Relaxed structures: R-3m Ba2NF(10-14) on F-43m InP(110)

3 cells of Ba2NF(10-14) on 4 of InP(110), with [20-2-1] along [1-10]; the film is strained by +3.9% and −1.3% in the plane and −0.6% along its normal. The learned potential PET-MAD placed the film on the substrate, for up to three pairs of terminations. DFT then relaxed up to 6 Å on each side of the interface, with the rest of the substrate held and the rest of the film rigid, and the same atoms of each slab alone.

The interface (48 Ba, 24 F, 44 In, 24 N and 44 P atoms), relaxed in r2SCAN+rVV10:
184
Lattice="8.3241 0 0 0 11.772 0 0 0 57.6" pbc="T T F"
P 2.079 4.235 6.953
P 6.241 4.235 6.953
P 2.079 10.121 6.953
P 6.241 10.121 6.953
In 4.16 5.468 7.614
In 8.322 5.468 7.614
In 4.16 11.354 7.614
In 8.322 11.354 7.614
In 2.084 2.93 9.173
In 6.246 2.93 9.173
In 2.084 8.816 9.173
In 6.246 8.816 9.173
P 0.002 1.466 9.273
P 4.164 1.466 9.273
P 0.002 7.352 9.273
P 4.164 7.352 9.273
P 2.082 4.383 11.307
P 6.244 4.383 11.307
P 2.082 10.269 11.307
P 6.244 10.269 11.307
In 0.002 5.865 11.367
In 4.164 5.865 11.367
In 0.002 11.752 11.367
In 4.164 11.752 11.367
P 0 1.472 13.413
P 4.162 1.472 13.413
In 2.081 2.943 13.413
In 6.243 2.943 13.413
P 0 7.358 13.413
P 4.162 7.358 13.413
In 2.081 8.829 13.413
In 6.243 8.829 13.413
In 0 0 15.494
In 4.162 0 15.494
P 2.081 4.415 15.494
P 6.243 4.415 15.494
In 0 5.886 15.494
In 4.162 5.886 15.494
P 2.081 10.3 15.494
P 6.243 10.3 15.494
P 0 1.472 17.575
P 4.162 1.472 17.575
In 2.081 2.943 17.575
In 6.243 2.943 17.575
P 0 7.358 17.575
P 4.162 7.358 17.575
In 2.081 8.829 17.575
In 6.243 8.829 17.575
In 0 0 19.656
In 4.162 0 19.656
P 2.081 4.415 19.656
P 6.243 4.415 19.656
In 0 5.886 19.656
In 4.162 5.886 19.656
P 2.081 10.3 19.656
P 6.243 10.3 19.656
P 0 1.472 21.737
P 4.162 1.472 21.737
In 2.081 2.943 21.737
In 6.243 2.943 21.737
P 0 7.358 21.737
P 4.162 7.358 21.737
In 2.081 8.829 21.737
In 6.243 8.829 21.737
In 4.166 0.015 23.794
P 2.042 4.395 23.819
P 6.268 4.389 23.823
In 4.158 5.823 23.769
In 8.313 5.9 23.846
P 2.071 10.332 23.782
P 6.256 10.327 23.795
In 8.323 0.063 23.915
P 4.16 1.677 25.794
P 4.162 7.34 25.811
In 2.042 8.769 25.782
In 6.264 8.792 25.821
In 1.922 2.965 25.94
In 6.396 2.98 25.963
P 8.312 7.313 25.99
P 8.313 1.318 26.187
In 4.132 11.511 27.302
In 4.2 5.457 27.477
P 2.163 10.157 27.873
P 6.043 10.127 27.955
P 6.342 4.35 28.108
P 2.038 4.352 28.064
In 0.044 6.13 28.316
In 8.261 11.271 28.345
N 0.098 7.007 30.301
Ba 2 1.589 30.375
N 0.003 11.407 30.516
Ba 6.516 1.624 30.662
Ba 2.029 9.144 30.733
Ba 6.471 8.902 30.771
Ba 2.043 5.174 31.018
Ba 6.54 5.128 31.105
F 4.099 7.416 31.093
F 4.104 3.236 31.181
F 3.592 11.29 31.201
N 0.195 3.333 31.298
Ba 8.291 11.249 33.319
F 2.147 9.19 33.533
N 6.577 9.167 33.507
N 6.356 1.338 33.685
F 2.256 1.354 33.748
F 2.285 5.385 33.711
Ba 4.517 11.185 33.656
Ba 0.033 3.171 33.789
Ba 4.49 3.251 33.787
N 6.422 5.429 33.79
Ba 8.306 7.231 33.792
Ba 4.509 7.258 33.773
Ba 6.248 1.3 36.493
Ba 2.47 1.47 36.535
F 0.193 3.349 36.515
N 4.356 3.342 36.518
Ba 6.248 5.224 36.493
Ba 2.47 5.394 36.535
F 0.193 7.273 36.515
N 4.356 7.266 36.518
Ba 6.248 9.148 36.493
Ba 2.47 9.318 36.535
F 0.193 11.197 36.515
N 4.356 11.19 36.518
N 2.307 1.38 39.325
F 6.468 1.387 39.322
Ba 4.199 3.262 39.299
Ba 0.421 3.432 39.342
N 2.307 5.304 39.325
F 6.468 5.311 39.322
Ba 4.199 7.186 39.299
Ba 0.421 7.356 39.342
N 2.307 9.228 39.325
F 6.468 9.235 39.322
Ba 4.199 11.11 39.299
Ba 0.421 11.28 39.342
Ba 2.15 1.3 42.105
Ba 6.696 1.47 42.148
N 0.258 3.342 42.131
F 4.419 3.349 42.128
Ba 2.15 5.224 42.105
Ba 6.696 5.394 42.148
N 0.258 7.266 42.131
F 4.419 7.273 42.128
Ba 2.15 9.148 42.105
Ba 6.696 9.318 42.148
N 0.258 11.19 42.131
F 4.419 11.197 42.128
F 2.37 1.387 44.935
N 6.533 1.38 44.938
Ba 0.101 3.262 44.912
F 2.37 5.311 44.935
N 6.533 5.304 44.938
Ba 0.101 7.186 44.912
F 2.37 9.235 44.935
N 6.533 9.228 44.938
Ba 0.101 11.11 44.912
Ba 4.647 3.432 44.955
Ba 4.647 7.356 44.955
Ba 4.647 11.28 44.955
Ba 6.43 1.42 47.744
Ba 6.43 5.344 47.744
Ba 6.43 9.268 47.744
Ba 2.626 1.423 47.771
N 4.557 3.376 47.824
Ba 2.626 5.348 47.771
N 4.557 7.3 47.824
Ba 2.626 9.272 47.771
N 4.557 11.224 47.824
F 0.363 3.382 47.863
F 0.363 7.306 47.863
F 0.363 11.23 47.863
N 2.417 1.449 50.327
N 2.417 5.373 50.327
N 2.417 9.297 50.327
F 6.735 1.419 50.492
Ba 4.365 3.364 50.486
F 6.735 5.343 50.492
Ba 4.365 7.288 50.486
F 6.735 9.267 50.492
Ba 4.365 11.212 50.486
Ba 0.68 3.424 50.631
Ba 0.68 7.348 50.631
Ba 0.68 11.272 50.631

The strained slab of R-3m Ba2NF(10-14) alone (48 Ba, 24 F and 24 N atoms), relaxed in r2SCAN+rVV10:
96
Lattice="8.3241 0 0 0 11.772 0 0 0 33.6" pbc="T T F"
Ba 1.967 1.377 6.94
Ba 1.968 5.3 6.941
Ba 1.964 9.221 6.94
Ba 6.595 1.347 7.061
F 4.224 3.417 7.075
Ba 6.599 5.281 7.056
F 4.241 7.335 7.075
Ba 6.599 9.199 7.057
F 4.234 11.268 7.075
N 0.224 3.339 7.243
N 0.218 7.261 7.243
N 0.223 11.179 7.245
F 2.261 1.385 9.665
N 6.387 1.37 9.708
F 2.26 5.307 9.664
N 6.385 5.295 9.71
F 2.262 9.23 9.663
N 6.387 9.219 9.712
Ba 0.016 3.313 9.794
Ba 4.513 3.325 9.785
Ba 0.014 7.237 9.796
Ba 4.513 7.248 9.786
Ba 0.017 11.16 9.796
Ba 4.513 11.171 9.787
Ba 6.281 1.308 12.575
Ba 2.503 1.478 12.617
N 4.389 3.35 12.6
F 0.226 3.356 12.597
Ba 6.281 5.231 12.575
Ba 2.503 5.402 12.617
F 0.226 7.28 12.597
N 4.389 7.274 12.6
Ba 6.281 9.155 12.575
Ba 2.503 9.326 12.617
F 0.226 11.204 12.597
N 4.389 11.198 12.6
N 2.34 1.388 15.407
F 6.501 1.394 15.404
Ba 4.232 3.27 15.381
Ba 0.454 3.44 15.424
N 2.34 5.312 15.407
F 6.501 5.318 15.404
Ba 4.232 7.194 15.381
Ba 0.454 7.364 15.424
N 2.34 9.236 15.407
F 6.501 9.242 15.404
Ba 4.232 11.117 15.381
Ba 0.454 11.288 15.424
Ba 2.183 1.308 18.188
Ba 6.729 1.478 18.23
N 0.291 3.35 18.213
F 4.452 3.356 18.21
Ba 2.183 5.231 18.188
Ba 6.729 5.402 18.23
N 0.291 7.274 18.213
F 4.452 7.28 18.21
Ba 2.183 9.155 18.188
Ba 6.729 9.326 18.23
N 0.291 11.198 18.213
F 4.452 11.204 18.21
F 2.403 1.394 21.017
N 6.566 1.388 21.02
Ba 0.134 3.27 20.994
Ba 4.68 3.44 21.037
F 2.403 5.318 21.017
N 6.566 5.312 21.02
Ba 0.134 7.194 20.994
Ba 4.68 7.364 21.037
F 2.403 9.242 21.017
N 6.566 9.236 21.02
Ba 0.134 11.117 20.994
Ba 4.68 11.288 21.037
Ba 6.463 1.428 23.826
Ba 6.463 5.352 23.826
Ba 6.463 9.276 23.826
Ba 2.659 1.431 23.853
F 0.396 3.389 23.945
N 4.59 3.384 23.906
Ba 2.659 5.355 23.853
F 0.396 7.313 23.945
N 4.59 7.308 23.906
Ba 2.659 9.279 23.853
F 0.396 11.237 23.945
N 4.59 11.232 23.906
N 2.45 1.457 26.409
N 2.45 5.381 26.409
N 2.45 9.305 26.409
F 6.768 1.427 26.574
Ba 4.398 3.372 26.568
F 6.768 5.351 26.574
Ba 4.398 7.296 26.568
F 6.768 9.275 26.574
Ba 4.398 11.22 26.568
Ba 0.713 3.432 26.713
Ba 0.713 7.356 26.713
Ba 0.713 11.28 26.713
